Relaxed surfaces of SrIn2S4 (Pnma)

Miller indices refer to the conventional cell with roughly a = 11.7 Å, b = 3.9 Å, c = 13.8 Å. A slab's termination, or an adsorbate's site, needn't be the most stable one. Unless it was free, the lattice is the bulk crystal's, which may come from another functional.

A (010) slab (24 In, 48 S and 12 Sr atoms), relaxed in r2SCAN+rVV10 with the first 28 atoms held:
84
Lattice="11.7126 0 0 0 13.749 0 0 0 25.1" pbc="T T F"
S 1.449 0.387 11.58
S 4.805 1.027 11.58
In 10.759 1.365 11.58
S 8.261 2.247 11.58
S 2.405 4.627 11.58
In 4.902 5.509 11.58
S 10.661 5.848 11.58
S 7.305 6.487 11.58
In 10.966 8.37 11.58
Sr 3.052 9.14 11.58
S 6.199 9.854 11.58
S 0.343 10.769 11.58
Sr 8.908 11.483 11.58
In 5.11 12.254 11.58
In 6.603 1.495 13.52
Sr 2.805 2.266 13.52
S 11.37 2.98 13.52
S 5.514 3.895 13.52
Sr 8.661 4.609 13.52
In 0.746 5.379 13.52
S 4.407 7.262 13.52
S 1.051 7.901 13.52
In 6.81 8.24 13.52
S 9.308 9.122 13.52
S 3.451 11.502 13.52
In 0.954 12.384 13.52
S 6.908 12.722 13.52
S 10.263 13.362 13.52
S 5.841 10.277 7.066
S 11.697 10.346 7.066
S 1.167 0.279 7.565
S 8.437 2.078 7.586
S 2.581 4.796 7.586
S 7.023 6.595 7.565
Sr 2.943 9.305 7.63
Sr 8.799 11.318 7.63
S 4.944 0.986 7.66
S 10.8 5.889 7.66
In 10.958 8.255 8.009
In 5.101 12.368 8.009
In 10.718 1.355 8.054
In 4.862 5.519 8.054
Sr 2.836 2.239 9.34
Sr 8.693 4.636 9.34
In 6.744 1.43 9.481
In 0.888 5.444 9.481
S 4.329 7.452 9.635
In 6.771 8.132 9.609
S 9.145 9.159 9.596
S 3.288 11.464 9.596
In 0.915 12.492 9.609
S 10.185 13.171 9.635
S 11.45 3.042 9.729
S 5.594 3.832 9.729
S 1.126 7.983 9.7
S 6.982 12.641 9.7
S 4.73 1.108 15.4
S 10.587 5.766 15.4
S 6.119 9.917 15.371
S 0.263 10.707 15.371
S 1.527 0.578 15.465
In 10.798 1.257 15.491
S 8.424 2.285 15.504
S 2.568 4.59 15.504
In 4.942 5.617 15.491
S 7.384 6.297 15.465
In 10.825 8.305 15.619
In 4.969 12.319 15.619
Sr 3.02 9.113 15.76
Sr 8.876 11.51 15.76
In 6.851 8.23 17.046
In 0.995 12.394 17.046
In 6.611 1.381 17.091
In 0.755 5.494 17.091
S 0.912 7.86 17.44
S 6.768 12.763 17.44
Sr 2.914 2.431 17.47
Sr 8.77 4.444 17.47
S 4.689 7.154 17.535
S 9.131 8.953 17.514
S 3.275 11.671 17.514
S 10.546 13.47 17.535
S 0.015 3.403 18.034
S 5.872 3.471 18.034

A (100) slab (8 In, 16 S and 4 Sr atoms), relaxed in r2SCAN+rVV10 with the first 12 atoms held:
28
Lattice="3.88 0 0 0 13.749 0 0 0 26.8659" pbc="T T F"
In 0.97 12.254 11.251
In 0.97 5.509 11.459
S 0.97 1.027 11.556
S 2.91 7.262 11.954
S 2.91 11.502 12.91
Sr 0.97 9.14 13.31
Sr 2.91 2.266 13.556
S 0.97 4.627 13.956
S 0.97 0.387 14.912
S 2.91 7.901 15.31
In 2.91 12.384 15.407
In 2.91 5.379 15.615
S 0.97 2.245 8.146
Sr 2.91 4.396 8.137
S 0.97 6.559 8.785
S 2.91 12.578 9.501
In 2.91 1.285 9.699
In 2.91 8.256 9.678
S 0.97 9.785 10.033
S 2.91 3.923 10.936
S 0.97 10.798 15.929
S 2.91 2.91 16.833
In 0.97 1.382 17.188
In 0.97 8.16 17.166
S 0.97 5.704 17.365
S 2.91 13.433 18.081
S 2.91 9.12 18.72
Sr 0.97 11.27 18.729

A (001) slab (8 In, 16 S and 4 Sr atoms), relaxed in r2SCAN+rVV10:
28
Lattice="3.88 0 0 0 11.7126 0 0 0 28.2342" pbc="T T F"
S 2.91 0.05 7.698
S 0.97 3.451 8.292
Sr 2.91 9.033 8.887
In 0.97 0.899 9.077
In 2.91 4.686 9.286
S 0.97 6.797 9.363
S 0.97 10.332 10.503
S 2.91 1.566 11.04
S 2.91 4.895 11.742
In 0.97 6.721 12.013
In 2.91 10.99 12.159
S 2.91 8.326 12.803
Sr 0.97 2.804 12.959
S 0.97 11.452 13.783
S 0.97 5.596 14.451
Sr 0.97 8.66 15.275
S 2.91 2.47 15.431
In 2.91 5.134 16.075
In 0.97 0.865 16.221
S 2.91 10.752 16.493
S 2.91 7.422 17.194
S 0.97 4.476 17.731
S 0.97 0.941 18.871
In 2.91 10.542 18.948
In 0.97 6.756 19.157
Sr 2.91 3.176 19.348
S 0.97 9.307 19.942
S 2.91 5.906 20.536

A (111) slab (24 In, 48 S and 12 Sr atoms), relaxed in r2SCAN+rVV10 with the first 36 atoms held:
84
Lattice="12.3385 0 0 1.2201 14.2338 0 0 0 26.1018" pbc="T T F"
S 1.681 0.494 10.923
In 7.183 1.622 10.996
S 1.913 8.261 10.968
S 6.149 4.028 11.286
S 7.41 10.206 11.258
In 6.376 12.612 11.548
S 11.646 5.972 11.576
S 11.878 13.739 11.621
S 5.099 7.37 11.821
S 4.866 0.839 12.108
In 1.821 12.599 12.098
S 2.588 4.512 12.31
In 11.935 8.384 12.322
Sr 9.137 4.462 12.427
Sr 9.981 11.559 12.502
S 4.191 11.544 12.628
S 11.708 2.668 12.828
In 7.38 8.12 12.805
In 4.959 5.161 13.297
S 12.969 10.613 13.273
S 8.147 1.737 13.473
Sr 2.357 1.722 13.6
Sr 3.202 8.819 13.675
In 12.742 4.897 13.78
S 9.751 8.769 13.791
In 10.518 0.682 14.004
S 7.472 12.442 13.994
S 7.24 5.91 14.28
S 0.693 7.308 14.525
S 1.681 13.775 14.481
In 5.963 0.669 14.554
S 4.929 3.075 14.844
S 6.189 9.253 14.815
S 10.426 5.019 15.134
In 5.156 11.659 15.106
S 10.658 12.786 15.179
S 8.773 11.548 7.46
S 12.037 0.417 7.924
S 12.798 7.028 7.888
S 6.336 8.344 8.078
In 7.453 13.414 8.358
S 6.089 1.575 8.501
S 3.939 5.539 8.687
In 2.846 13.465 8.777
Sr 10.631 5.256 8.934
Sr 11.252 12.684 8.921
In 8.265 9.524 9.018
S 5.175 12.458 8.982
S 0.805 3.628 9.109
In 12.848 9.077 9.078
S 1.752 11.293 9.456
In 6.07 6.316 9.717
S 9.42 2.701 9.937
Sr 3.736 2.827 9.878
In 1.764 5.834 9.99
Sr 4.473 9.713 9.981
S 10.71 9.816 10.08
In 11.775 1.775 10.27
S 8.437 6.774 10.481
S 8.738 13.352 10.582
S 4.82 14.162 15.52
S 3.902 6.507 15.621
In 12.902 11.505 15.832
S 1.628 3.465 16.021
Sr 7.866 3.567 16.121
In 10.575 7.446 16.112
Sr 8.603 10.454 16.224
S 2.919 10.58 16.164
In 6.268 6.965 16.385
S 10.586 1.988 16.646
In 11.829 4.204 17.023
S 11.533 9.653 16.993
S 7.163 0.823 17.119
In 4.074 3.757 17.084
Sr 1.087 0.597 17.181
Sr 1.708 8.024 17.168
In 10.713 14.049 17.325
S 8.4 7.742 17.415
S 6.25 11.706 17.601
In 6.106 14.1 17.744
S 6.003 4.937 18.024
S 11.879 6.253 18.214
S 12.64 12.863 18.178
S 3.566 1.733 18.641

A (101) slab (16 In, 32 S and 8 Sr atoms), relaxed in r2SCAN+rVV10 with the first 30 atoms held:
56
Lattice="3.88 0 0 0 18.0615 0 0 0 33.9785" pbc="T T F"
In 0.97 1.658 12.372
In 2.91 16.404 12.69
Sr 0.97 12.574 13.197
S 2.91 10.265 13.383
S 0.97 3.949 13.701
S 2.91 0.645 13.885
In 0.97 8.61 14.143
S 0.97 15.571 14.203
S 2.91 6.985 14.724
In 2.91 4.452 15.451
S 2.91 12.928 15.523
Sr 0.97 0.094 16.136
S 0.97 9.558 16.616
In 0.97 14.451 16.588
S 2.91 2.334 16.855
S 0.97 5.261 17.124
In 2.91 11.206 17.391
S 2.91 16.099 17.362
Sr 2.91 7.501 17.843
In 0.97 3.143 18.527
S 0.97 12.729 18.455
S 0.97 0.611 19.254
S 2.91 10.086 19.776
In 2.91 17.047 19.836
S 0.97 6.95 20.093
S 2.91 3.646 20.277
S 0.97 15.392 20.595
Sr 2.91 13.083 20.781
In 0.97 9.253 21.288
In 2.91 5.937 21.606
S 0.97 1.543 7.738
S 0.97 15.241 7.974
In 2.91 3.112 8.547
Sr 2.91 17.419 8.757
S 0.97 4.831 9.089
In 0.97 13.73 9.746
S 0.97 11.144 10.092
S 2.91 2.411 10.982
In 2.91 9.644 10.964
S 0.97 17.297 11.163
Sr 2.91 5.354 11.425
S 0.97 7.917 11.445
S 2.91 14.004 11.417
S 2.91 17.74 22.534
Sr 0.97 2.241 22.553
S 0.97 11.653 22.561
S 2.91 8.36 22.816
S 0.97 5.185 22.997
In 0.97 16.013 23.015
S 2.91 14.513 23.886
In 2.91 11.927 24.232
S 2.91 2.764 24.889
Sr 0.97 8.238 25.222
In 0.97 4.483 25.432
S 2.91 10.416 26.004
S 2.91 6.053 26.24

A (011) slab (24 In, 48 S and 12 Sr atoms), relaxed in r2SCAN+rVV10 with the first 36 atoms held:
84
Lattice="11.7126 0 0 0 14.286 0 0 0 27.1077" pbc="T T F"
S 1.449 0.636 11.434
S 4.407 7.779 11.434
S 4.805 1.252 11.608
S 1.051 8.395 11.608
In 10.759 1.577 11.7
In 6.81 8.72 11.7
S 8.261 2.426 11.939
S 9.308 9.569 11.939
S 2.405 4.717 12.586
S 3.451 11.86 12.586
In 4.902 5.565 12.825
In 0.954 12.708 12.825
S 10.661 5.891 12.917
S 6.908 13.034 12.917
S 7.305 6.507 13.091
S 10.263 13.65 13.091
In 6.603 1.176 13.602
In 10.966 8.319 13.602
Sr 2.805 1.917 13.811
Sr 3.052 9.06 13.811
S 11.37 2.604 14.005
S 6.199 9.747 14.005
S 5.514 3.485 14.254
S 0.343 10.628 14.254
Sr 8.661 4.172 14.448
Sr 8.908 11.315 14.448
In 0.746 4.913 14.657
In 5.11 12.056 14.657
S 4.407 6.725 15.168
S 1.449 13.868 15.168
S 4.805 0.198 15.342
S 1.051 7.341 15.342
In 10.759 0.524 15.434
In 6.81 7.667 15.434
S 8.261 1.372 15.674
S 9.308 8.515 15.674
S 1.198 1.725 7.532
S 8.455 3.457 8.114
In 10.693 2.481 8.296
S 2.699 5.86 8.726
S 3.263 12.893 8.76
S 10.839 7.076 9
S 6.789 14.146 8.979
In 1.09 13.996 9.076
S 7.15 7.599 9.289
In 5.014 6.432 9.384
S 10.303 0.281 9.452
In 7.044 2.121 9.76
Sr 2.815 3.025 9.868
Sr 3.11 10.292 10.043
In 10.974 9.213 10.085
S 0.118 11.526 10.141
S 6.059 10.844 10.237
S 11.494 3.734 10.362
Sr 8.766 5.389 10.433
S 5.608 4.254 10.456
Sr 8.642 12.396 10.535
In 0.931 6.081 10.595
In 5.053 13.229 10.599
S 3.288 10.804 16.331
S 2.582 3.584 16.363
In 0.705 11.44 16.543
S 10.587 4.885 16.573
In 5.048 4.433 16.702
S 7.079 12.149 16.702
S 7.405 5.455 16.762
S 10.352 12.713 17.012
In 6.346 0.239 17.29
In 11.012 7.282 17.498
Sr 2.732 0.797 17.598
Sr 3.009 7.785 17.66
S 6.072 9.005 17.947
In 0.739 4.01 18.044
In 5.088 11.292 17.969
Sr 8.799 3.017 18.071
S 0.321 9.59 18.233
Sr 9.044 10.153 18.186
S 11.578 1.743 18.289
S 5.847 2.421 18.318
In 6.895 6.756 18.885
S 4.719 5.69 19.027
S 0.985 6.153 19.12
S 4.734 13.367 19.114
S 9.147 7.427 19.474

A (201) slab (16 In, 32 S and 8 Sr atoms), relaxed in r2SCAN+rVV10 with the first 26 atoms held:
56
Lattice="3.88 0 0 0 29.8885 0 0 0 27.8809" pbc="T T F"
S 2.91 9.229 11.646
Sr 0.97 24.313 12.021
S 2.91 4.954 12.428
S 0.97 12.438 12.456
S 0.97 18.441 12.616
S 2.91 21.984 12.578
S 2.91 1.422 12.729
In 0.97 3.147 12.659
In 2.91 28.677 12.668
Sr 0.97 7.213 12.939
S 2.91 15.525 13.088
S 2.91 26.237 13.376
In 2.91 11.019 13.598
In 0.97 14.279 14.283
S 0.97 28.95 14.505
S 0.97 9.774 14.793
Sr 2.91 18.085 14.942
In 2.91 22.151 15.222
S 0.97 23.876 15.151
In 0.97 26.51 15.213
S 0.97 3.315 15.303
S 2.91 6.857 15.265
S 2.91 12.861 15.425
S 0.97 20.345 15.453
Sr 2.91 0.985 15.86
S 0.97 16.069 16.235
S 2.91 28.272 7.952
S 0.97 11.624 8.847
In 0.97 26.971 9.051
S 0.97 6.836 9.626
Sr 2.91 0.789 9.655
S 0.97 3.259 9.793
S 2.91 19.691 9.821
In 2.91 5.158 9.938
S 0.97 15.957 9.894
S 2.91 25.347 9.875
In 0.97 9.632 10.057
Sr 2.91 13.516 10.337
In 2.91 17.268 10.978
S 0.97 28.808 10.953
In 0.97 20.467 11.286
In 2.91 4.832 16.594
In 0.97 8.031 16.903
S 2.91 26.379 16.928
Sr 0.97 11.783 17.543
In 2.91 15.667 17.824
In 0.97 20.141 17.943
S 2.91 9.342 17.987
S 0.97 29.84 18.006
S 0.97 5.608 18.059
S 2.91 22.039 18.088
Sr 0.97 24.51 18.226
S 2.91 18.463 18.254
In 2.91 28.217 18.83
S 2.91 13.675 19.034
S 0.97 26.915 19.929

A (110) slab (24 In, 48 S and 12 Sr atoms), relaxed in r2SCAN+rVV10 with the first 36 atoms held:
84
Lattice="12.3385 0 0 0 13.749 0 0 0 27.3609" pbc="T T F"
S 4.866 1.027 11.508
In 4.959 5.509 11.539
In 5.156 12.254 11.604
S 11.708 2.98 11.731
S 6.189 9.854 11.947
In 0.403 5.379 12.074
In 0.601 12.384 12.139
S 0.693 7.901 12.169
S 7.24 6.487 12.295
S 8.147 2.247 12.595
Sr 2.357 2.266 12.721
Sr 8.761 11.483 12.798
S 2.971 11.502 12.924
S 3.879 7.262 13.225
S 10.426 5.848 13.35
In 10.518 1.365 13.38
In 10.715 8.37 13.446
S 4.929 3.895 13.573
S 11.749 10.769 13.788
In 5.963 1.495 13.915
In 6.16 8.24 13.98
S 6.252 12.722 14.011
S 0.461 0.387 14.136
S 1.368 4.627 14.437
Sr 7.917 4.609 14.562
Sr 1.982 9.14 14.64
S 8.531 9.122 14.766
S 9.438 13.362 15.066
S 3.646 1.027 15.191
In 3.739 5.509 15.222
In 3.936 12.254 15.287
S 10.488 2.98 15.414
S 4.969 9.854 15.63
In 11.522 5.379 15.757
In 11.719 12.384 15.822
S 11.811 7.901 15.853
S 12.048 13.367 7.585
S 5.946 0.787 7.749
S 7.476 10.161 7.905
In 6.185 12.212 8.321
In 1.627 12.415 8.734
S 9.448 2.197 8.811
Sr 9.984 11.577 8.957
Sr 3.933 2.503 9.141
S 3.922 11.451 9.199
S 5.077 7.212 9.452
S 11.613 5.879 9.593
In 11.509 1.219 9.687
S 6.332 3.929 9.784
In 7.001 8.62 9.949
S 0.536 10.45 9.908
In 7.253 1.574 9.989
In 11.63 8.19 10.119
S 1.616 0.581 10.357
S 7.52 12.78 10.432
Sr 9.153 4.546 10.736
S 2.618 4.591 10.829
Sr 3.264 9.031 10.867
S 9.48 9.167 10.856
S 10.702 13.208 11.342
S 5.975 6.333 16.019
Sr 1.075 2.156 16.494
S 7.198 2.292 16.505
S 1.721 11.466 16.532
Sr 7.525 11.421 16.625
S 9.157 5.906 16.929
S 2.723 7.455 17.004
In 5.047 1.316 17.242
In 9.677 1.745 17.412
In 9.425 8.448 17.372
S 3.803 3.576 17.453
S 10.346 10.803 17.577
In 5.168 8.093 17.673
S 5.065 12.754 17.768
S 11.601 0.337 17.909
S 0.417 4.576 18.161
Sr 0.406 9.378 18.22
Sr 6.694 4.702 18.404
In 2.712 5.541 18.627
S 7.23 9.072 18.55
In 10.493 5.337 19.04
S 9.202 3.286 19.456
S 10.732 7.661 19.612
S 4.63 6.493 19.776
